Relaxed crystal structures

In3N (P63/mcm), relaxed in r2SCAN:
{"group": "P6_3/mcm", "cell": {"a": 5.632, "c": 6.02}, "sites": [["In", "6g", 0.3277, 0, 0.25], ["N", "2b", 0, 0, 0]]}

In3N (P3m1), relaxed in r2SCAN:
{"group": "P3m1", "cell": {"a": 3.482, "c": 16.291}, "sites": [["In", "1a", 0, 0, 0], ["N", "1a", 0, 0, 0.1336], ["In", "1b", "1/3", "2/3", 0.1801], ["N", "1b", "1/3", "2/3", 0.3126], ["In", "1c", "2/3", "1/3", 0.3622], ["In", "1a", 0, 0, 0.5212], ["In", "1b", "1/3", "2/3", 0.6768], ["In", "1c", "2/3", "1/3", 0.8396]]}

In3N (Cmc21), relaxed in r2SCAN:
{"group": "Cmc2_1", "cell": {"a": 10.096, "b": 6.013, "c": 5.743}, "sites": [["N", "4a", 0, 0.1547, 0.5], ["In", "4a", 0, 0.189, 0.879], ["In", "8b", 0.1726, 0.3267, 0.3634]]}

In3N (R-3c), relaxed in r2SCAN:
{"group": "R-3c", "cell": {"a": 6.047, "c": 14.81}, "sites": [["N", "6b", 0, 0, 0], ["In", "18e", 0.6879, 0, 0.25]]}

In3N (P3m1), relaxed in r2SCAN:
{"group": "P3m1", "cell": {"a": 3.554, "c": 154.498}, "sites": [["In", "1a", 0, 0, 0], ["N", "1a", 0, 0, 0.0141], ["In", "1b", "1/3", "2/3", 0.0187], ["N", "1b", "1/3", "2/3", 0.0326], ["In", "1a", 0, 0, 0.0372], ["N", "1a", 0, 0, 0.0512], ["In", "1b", "1/3", "2/3", 0.0557], ["N", "1b", "1/3", "2/3", 0.0697], ["In", "1a", 0, 0, 0.0742], ["N", "1a", 0, 0, 0.0882], ["In", "1b", "1/3", "2/3", 0.0927], ["N", "1b", "1/3", "2/3", 0.1068], ["In", "1a", 0, 0, 0.1112], ["N", "1a", 0, 0, 0.1253], ["In", "1b", "1/3", "2/3", 0.1297], ["N", "1b", "1/3", "2/3", 0.1438], ["In", "1a", 0, 0, 0.1482], ["N", "1a", 0, 0, 0.1623], ["In", "1b", "1/3", "2/3", 0.1667], ["N", "1b", "1/3", "2/3", 0.1808], ["In", "1a", 0, 0, 0.1852], ["N", "1a", 0, 0, 0.1993], ["In", "1b", "1/3", "2/3", 0.2037], ["N", "1b", "1/3", "2/3", 0.2178], ["In", "1a", 0, 0, 0.2222], ["N", "1a", 0, 0, 0.2363], ["In", "1b", "1/3", "2/3", 0.2407], ["N", "1b", "1/3", "2/3", 0.2548], ["In", "1a", 0, 0, 0.2592], ["N", "1a", 0, 0, 0.2733], ["In", "1b", "1/3", "2/3", 0.2777], ["N", "1b", "1/3", "2/3", 0.2918], ["In", "1a", 0, 0, 0.2962], ["N", "1a", 0, 0, 0.3102], ["In", "1b", "1/3", "2/3", 0.3147], ["N", "1b", "1/3", "2/3", 0.3287], ["In", "1a", 0, 0, 0.3331], ["N", "1a", 0, 0, 0.3472], ["In", "1b", "1/3", "2/3", 0.3516], ["N", "1b", "1/3", "2/3", 0.3658], ["In", "1c", "2/3", "1/3", 0.3706], ["In", "1a", 0, 0, 0.3871], ["In", "1b", "1/3", "2/3", 0.4027], ["In", "1c", "2/3", "1/3", 0.4183], ["In", "1a", 0, 0, 0.4339], ["In", "1b", "1/3", "2/3", 0.4496], ["In", "1c", "2/3", "1/3", 0.4655], ["In", "1a", 0, 0, 0.4813], ["In", "1b", "1/3", "2/3", 0.4971], ["In", "1c", "2/3", "1/3", 0.5128], ["In", "1a", 0, 0, 0.5285], ["In", "1b", "1/3", "2/3", 0.5442], ["In", "1c", "2/3", "1/3", 0.5599], ["In", "1a", 0, 0, 0.5757], ["In", "1b", "1/3", "2/3", 0.5914], ["In", "1c", "2/3", "1/3", 0.6071], ["In", "1a", 0, 0, 0.6229], ["In", "1b", "1/3", "2/3", 0.6386], ["In", "1c", "2/3", "1/3", 0.6544], ["In", "1a", 0, 0, 0.6701], ["In", "1b", "1/3", "2/3", 0.6858], ["In", "1c", "2/3", "1/3", 0.7015], ["In", "1a", 0, 0, 0.7172], ["In", "1b", "1/3", "2/3", 0.7329], ["In", "1c", "2/3", "1/3", 0.7486], ["In", "1a", 0, 0, 0.7643], ["In", "1b", "1/3", "2/3", 0.78], ["In", "1c", "2/3", "1/3", 0.7957], ["In", "1a", 0, 0, 0.8114], ["In", "1b", "1/3", "2/3", 0.8271], ["In", "1c", "2/3", "1/3", 0.8429], ["In", "1a", 0, 0, 0.8586], ["In", "1b", "1/3", "2/3", 0.8743], ["In", "1c", "2/3", "1/3", 0.89], ["In", "1a", 0, 0, 0.9057], ["In", "1b", "1/3", "2/3", 0.9213], ["In", "1c", "2/3", "1/3", 0.9369], ["In", "1a", 0, 0, 0.9527], ["In", "1b", "1/3", "2/3", 0.9685], ["In", "1c", "2/3", "1/3", 0.9846]]}

In3N (P-4m2), relaxed in r2SCAN:
{"group": "P-4m2", "cell": {"a": 3.475, "c": 13.965}, "sites": [["In", "1a", 0, 0, 0], ["N", "2g", 0, 0.5, 0.0918], ["In", "2f", 0.5, 0.5, 0.1871], ["In", "2e", 0, 0, 0.3423], ["In", "1c", 0.5, 0.5, 0.5]]}

In3N (P-3m1), relaxed in r2SCAN:
{"group": "P-3m1", "cell": {"a": 3.45, "c": 17.063}, "sites": [["In", "2c", 0, 0, 0.083], ["N", "2d", "1/3", "2/3", 0.1344], ["In", "2d", "1/3", "2/3", 0.258], ["In", "2d", "1/3", "2/3", 0.5902]]}

In3N (R3m), relaxed in r2SCAN:
{"group": "R3m", "cell": {"a": 3.574, "c": 46.461}, "sites": [["In", "3a", 0, 0, 0], ["N", "3a", 0, 0, 0.0465], ["In", "3a", 0, 0, 0.3952], ["N", "3a", 0, 0, 0.4418], ["In", "3a", 0, 0, 0.791], ["In", "3a", 0, 0, 0.8531], ["In", "3a", 0, 0, 0.2351], ["In", "3a", 0, 0, 0.6184]]}

In3N (P63/m), relaxed in r2SCAN:
{"group": "P6_3/m", "cell": {"a": 5.924, "c": 5.989}, "sites": [["N", "2c", "1/3", "2/3", 0.25], ["In", "6h", -0.024, 0.3115, 0.25]]}
